Relaxed surfaces of UTh2Y2O10 (R-3m)

Miller indices refer to the conventional cell with roughly a = 3.9 Å, c = 46.5 Å. A slab's termination, or an adsorbate's site, needn't be the most stable one. Unless it was free, the lattice is the bulk crystal's, which may come from another functional.

A (0001) slab with H added as an adsorbate (1 H, 30 O, 6 Th, 3 U and 6 Y atoms, net moment 1 μB), relaxed in r2SCAN with the first 15 atoms held:
46
Lattice="0 6.7408 0 -5.8377 3.3704 0 0 0 29.494" pbc="T T F"
O -1.952 3.372 6.617
O -3.898 6.743 6.617
O -0.006 6.743 6.617
Th -3.898 4.496 7.414
Th -0.006 4.496 7.414
Th -1.952 7.866 7.414
O -0.006 2.249 8.231
O -1.952 5.619 8.231
O -3.898 8.99 8.231
O -3.898 4.496 9.851
O -0.006 4.496 9.851
O -1.952 7.866 9.851
Y -0.006 2.249 10.431
Y -1.952 5.619 10.431
Y -3.898 8.99 10.431
O -3.898 6.74 11.527
O -5.832 3.372 11.557
O -1.964 3.371 11.558
O -0.045 2.247 12.954
O -3.899 2.265 12.991
O -1.914 5.616 12.952
U -0.017 0.012 13.509
U -1.942 3.383 13.509
U -3.898 6.754 13.504
O -1.933 1.13 14.138
O -3.897 4.52 14.112
O -0.027 4.501 14.14
O -5.835 3.388 15.523
O -1.962 3.386 15.523
O -3.899 6.763 15.606
Y -3.899 4.545 16.474
Y -5.815 7.864 16.48
Y -1.982 7.864 16.479
O -0.074 2.227 17.231
O -3.899 2.342 17.234
O -1.885 5.597 17.231
O -3.899 4.621 18.825
O -5.75 7.827 18.829
O -2.047 7.827 18.829
Th -0.093 2.214 19.505
Th -3.899 2.365 19.505
Th -1.866 5.585 19.505
O -0.007 0.018 20.368
O -1.953 3.389 20.368
O -3.898 6.757 20.763
H -3.899 6.757 21.724

A (0001) slab (30 O, 6 Th, 3 U and 6 Y atoms), relaxed in r2SCAN with the first 15 atoms held:
45
Lattice="0 6.7408 0 -5.8377 3.3704 0 0 0 29.494" pbc="T T F"
O -1.952 3.372 6.617
O -3.898 6.743 6.617
O -0.006 6.743 6.617
Th -3.898 4.496 7.414
Th -0.006 4.496 7.414
Th -1.952 7.866 7.414
O -0.006 2.249 8.231
O -1.952 5.619 8.231
O -3.898 8.99 8.231
O -3.898 4.496 9.851
O -0.006 4.496 9.851
O -1.952 7.866 9.851
Y -0.006 2.249 10.431
Y -1.952 5.619 10.431
Y -3.898 8.99 10.431
O -1.952 3.372 11.546
O -3.898 6.743 11.546
O -0.006 6.743 11.546
O -0.006 2.249 12.944
O -1.952 5.619 12.944
O -3.898 8.989 12.945
U -1.952 3.372 13.496
U -3.898 6.742 13.496
U -0.006 6.742 13.496
O -3.898 4.496 14.048
O -0.006 4.495 14.048
O -1.952 7.866 14.048
O -1.952 3.372 15.446
O -3.898 6.742 15.446
O -0.006 6.742 15.446
Y -3.898 4.495 16.561
Y -0.007 4.495 16.561
Y -1.952 7.865 16.561
O -0.007 2.248 17.141
O -1.952 5.618 17.141
O -3.898 8.989 17.141
O -3.898 4.495 18.762
O -0.006 4.495 18.762
O -1.952 7.865 18.762
Th -0.006 2.248 19.578
Th -1.952 5.619 19.578
Th -3.898 8.989 19.578
O -1.952 3.372 20.375
O -3.898 6.742 20.376
O -0.006 6.742 20.375
